Relaxed structures from a DFT study of Al substituting for Cu at the (112)[1-10] symmetric tilt grain boundary in θ-CuAl2

They can include metastable forms and reference structures, such as a clean host or a free molecule. Learned potentials proposed many of the starting structures, and made any amorphous part.

A bicrystal and its third vector (93 Al and 45 Cu atoms), relaxed in r2SCAN:
138
Lattice="8.4873 4.8752 0.0118 0 9.7504 0.0098 0.0197 0.0242 24.2138" pbc="T T T"
Cu 2.209 10.482 0.022
Al 5.258 6.212 0.24
Cu 5.404 8.655 0.211
Al 5.381 11.345 0.302
Al 1.021 3.465 0.848
Al 1.048 8.432 1.074
Cu 7.336 7.244 1.543
Cu 3.234 2.306 1.648
Cu 3.234 7.178 1.644
Cu 7.445 12.088 1.562
Al 6.687 4.674 1.797
Al 3.843 9.613 1.835
Al 3.94 4.645 1.855
Al 6.827 9.651 1.852
Al 1.084 1.118 2.409
Al 1.129 5.877 2.401
Al 5.32 7.292 3.087
Al 5.346 12.128 3.076
Cu 7.452 6.049 3.742
Al 2.422 3.537 3.83
Cu 3.228 6.004 3.821
Al 2.435 8.408 3.829
Al 8.253 8.434 3.795
Cu 3.221 10.898 3.835
Cu 7.49 10.933 3.802
Al 8.254 13.333 3.775
Al 5.351 4.736 4.46
Al 5.352 9.614 4.472
Al 1.094 1.231 5.226
Al 1.113 6.105 5.235
Cu 7.469 4.851 5.846
Al 3.999 2.389 5.906
Cu 3.221 4.815 5.921
Al 3.997 7.257 5.897
Al 6.705 7.29 5.865
Cu 3.231 9.702 5.905
Cu 7.469 9.727 5.876
Al 6.695 12.17 5.876
Al 1.098 3.585 6.541
Al 1.094 8.453 6.526
Al 5.347 4.915 7.27
Al 5.353 9.813 7.312
Al 8.298 6.154 7.897
Al 8.256 11.025 7.948
Cu 3.23 3.634 8.026
Al 2.434 6.084 8.003
Cu 3.213 8.49 7.979
Cu 7.471 8.527 7.966
Al 2.457 10.973 7.978
Cu 7.477 13.399 7.959
Al 5.342 7.279 8.614
Al 5.36 12.148 8.682
Al 1.09 3.694 9.337
Al 1.088 8.736 9.314
Al 6.659 5.061 9.735
Al 6.758 9.873 9.889
Al 3.895 9.699 9.986
Al 3.849 4.835 10.114
Cu 3.192 7.305 10.149
Cu 3.223 2.378 10.154
Cu 7.43 7.388 10.215
Cu 7.36 12.345 10.308
Al 1.033 6.168 10.681
Al 1.152 1.421 11.087
Al 5.341 6.739 11.407
Al 5.185 11.387 11.485
Al 0.102 3.93 11.889
Al 0.284 8.8 11.882
Al 6.104 4.114 12.053
Cu 6.124 9.093 12.125
Cu 3.073 6.008 12.297
Al 3.127 3.332 12.406
Al 3.271 8.465 12.351
Al 7.513 11.204 12.969
Al 7.474 6.254 13.158
Cu 1.085 2.571 13.685
Cu 1.182 7.448 13.689
Cu 5.267 7.446 13.774
Cu 5.27 12.383 13.768
Al 1.848 9.992 13.934
Al 1.639 5.028 13.957
Al 4.595 10.006 13.999
Al 4.48 5.089 14.097
Al 7.388 8.779 14.521
Al 7.449 13.563 14.559
Al 3.161 2.542 15.213
Al 3.191 7.398 15.249
Al 0.269 1.341 15.905
Cu 1.018 3.743 15.92
Al 0.259 6.247 15.927
Cu 1.075 8.633 15.888
Cu 5.306 3.765 15.971
Al 6.101 6.255 15.957
Cu 5.297 8.661 15.953
Al 6.099 11.132 15.974
Al 3.159 5.05 16.621
Al 3.177 9.942 16.608
Al 7.405 8.57 17.366
Al 7.427 13.447 17.372
Al 1.819 2.508 18.001
Cu 1.05 4.951 17.997
Cu 5.294 4.976 18.042
Al 1.82 7.393 18.007
Al 4.534 7.417 18.041
Cu 1.053 9.825 17.987
Al 4.522 12.289 18.047
Cu 5.297 9.858 18.053
Al 7.421 6.222 18.663
Al 7.423 11.098 18.673
Al 3.174 4.879 19.443
Al 3.169 9.76 19.429
Cu 1.044 1.27 20.087
Al 0.246 3.649 20.064
Al 6.079 3.716 20.124
Cu 1.048 6.146 20.084
Cu 5.297 6.182 20.13
Al 0.256 8.533 20.07
Al 6.072 8.6 20.14
Cu 5.297 11.047 20.149
Al 3.168 2.533 20.767
Al 3.174 7.421 20.762
Al 7.424 5.977 21.453
Al 7.44 10.964 21.475
Al 1.764 4.783 21.986
Al 1.793 9.694 21.996
Al 4.592 4.97 22.165
Cu 1.12 7.287 22.311
Cu 5.322 7.399 22.268
Al 4.648 9.882 22.25
Cu 5.324 12.307 22.263
Cu 1.115 2.382 22.363
Al 7.481 8.52 22.887
Al 7.403 13.274 23.17
Al 3.283 3.084 23.531
Al 3.179 8.024 23.541
Al 0.027 5.902 24.005
Al 8.301 5.894 23.99
Cu 2.549 5.558 24.134

A bicrystal and its third vector (92 Al and 46 Cu atoms), relaxed in r2SCAN:
138
Lattice="8.4873 4.8752 0 0 9.7504 0 0 0 24.1521" pbc="T T T"
Cu 2.207 10.487 0.028
Al 5.264 6.215 0.241
Cu 5.406 8.657 0.211
Al 5.381 11.345 0.302
Al 1.021 3.465 0.85
Al 1.049 8.43 1.067
Cu 7.337 7.243 1.549
Cu 3.239 2.308 1.649
Cu 3.239 7.18 1.645
Cu 7.446 12.091 1.563
Al 6.688 4.675 1.8
Al 3.845 9.613 1.834
Al 6.834 9.652 1.848
Al 3.943 4.646 1.853
Al 1.087 1.118 2.411
Al 1.133 5.88 2.398
Al 5.323 7.291 3.09
Al 5.348 12.126 3.077
Cu 7.455 6.044 3.747
Al 2.425 3.534 3.83
Cu 3.232 6.001 3.82
Al 2.444 8.405 3.832
Al 8.256 8.431 3.793
Cu 3.223 10.894 3.836
Cu 7.494 10.931 3.799
Al 8.261 13.332 3.775
Al 5.355 4.733 4.466
Al 5.354 9.614 4.47
Al 1.099 1.227 5.23
Al 1.119 6.099 5.234
Cu 7.476 4.849 5.849
Al 3.999 2.379 5.907
Cu 3.23 4.81 5.915
Al 3.997 7.251 5.904
Al 6.709 7.283 5.868
Cu 3.23 9.695 5.909
Cu 7.472 9.723 5.87
Al 6.706 12.167 5.873
Al 1.102 3.577 6.535
Al 1.103 8.45 6.528
Al 5.358 4.909 7.289
Al 5.353 9.788 7.303
Al 8.268 6.138 7.934
Al 8.28 11.024 7.931
Cu 3.228 3.624 8.01
Al 2.453 6.07 8.001
Cu 3.228 8.489 7.994
Cu 7.48 8.524 7.951
Al 2.445 10.954 7.988
Cu 7.482 13.404 7.954
Al 5.353 7.248 8.625
Al 5.36 12.138 8.631
Al 1.087 3.705 9.341
Al 1.102 8.693 9.32
Al 6.759 9.886 9.85
Al 6.73 4.976 9.863
Al 3.931 9.701 10.029
Cu 3.204 2.364 10.125
Al 3.874 4.79 10.112
Cu 3.202 7.273 10.13
Cu 7.407 7.382 10.178
Cu 7.41 12.288 10.229
Al 1.044 6.15 10.747
Al 1.128 1.394 11.037
Al 5.342 6.648 11.402
Al 5.243 11.585 11.395
Al 0.014 3.896 11.879
Al 0.226 8.775 11.855
Cu 5.981 9.111 12
Cu 6.28 4.139 12.104
Cu 3.081 5.968 12.287
Al 3.224 8.411 12.317
Al 3.106 3.28 12.378
Al 7.467 11.161 12.927
Al 7.438 6.195 13.143
Cu 1.041 2.535 13.639
Cu 1.15 7.383 13.625
Cu 5.248 7.446 13.721
Cu 5.249 12.318 13.725
Al 1.654 4.974 13.924
Al 4.642 5.013 13.91
Al 1.799 9.951 13.876
Al 4.544 9.98 13.929
Al 7.354 8.745 14.474
Al 7.4 13.508 14.487
Al 3.139 2.5 15.153
Al 3.164 7.335 15.166
Cu 1.032 8.582 15.823
Al 0.226 1.294 15.851
Cu 0.993 3.695 15.875
Cu 5.264 3.732 15.912
Al 0.231 6.194 15.869
Al 6.044 6.22 15.908
Cu 5.255 8.624 15.896
Al 6.062 11.092 15.906
Al 3.134 5.011 16.546
Al 3.132 9.892 16.542
Al 7.368 8.527 17.31
Al 7.388 13.399 17.306
Al 1.782 2.459 17.949
Cu 1.015 4.903 17.946
Al 1.778 7.342 17.944
Cu 1.011 9.777 17.925
Cu 5.257 4.931 17.985
Al 4.491 7.374 17.98
Cu 5.258 9.816 17.991
Al 4.489 12.247 17.983
Al 7.384 6.176 18.604
Al 7.386 11.049 18.612
Al 3.134 4.838 19.379
Al 3.129 9.717 19.365
Cu 1.005 1.222 20.03
Al 0.207 3.602 20.007
Cu 1.008 6.102 20.027
Al 0.219 8.488 20.01
Al 6.042 3.672 20.064
Cu 5.259 6.137 20.07
Al 6.034 8.555 20.078
Cu 5.26 11.002 20.087
Al 3.127 2.487 20.707
Al 3.134 7.377 20.701
Al 7.385 5.932 21.396
Al 7.4 10.92 21.417
Al 1.729 4.74 21.926
Al 1.757 9.65 21.939
Al 4.556 4.925 22.105
Cu 5.285 7.353 22.206
Al 4.613 9.836 22.188
Cu 5.283 12.261 22.201
Cu 1.077 2.338 22.305
Cu 1.08 7.244 22.255
Al 7.443 8.476 22.824
Al 7.36 13.232 23.113
Al 3.244 3.04 23.471
Al 3.145 7.978 23.478
Al 8.261 5.85 23.932
Al 8.473 10.73 23.955
Cu 2.507 5.514 24.076
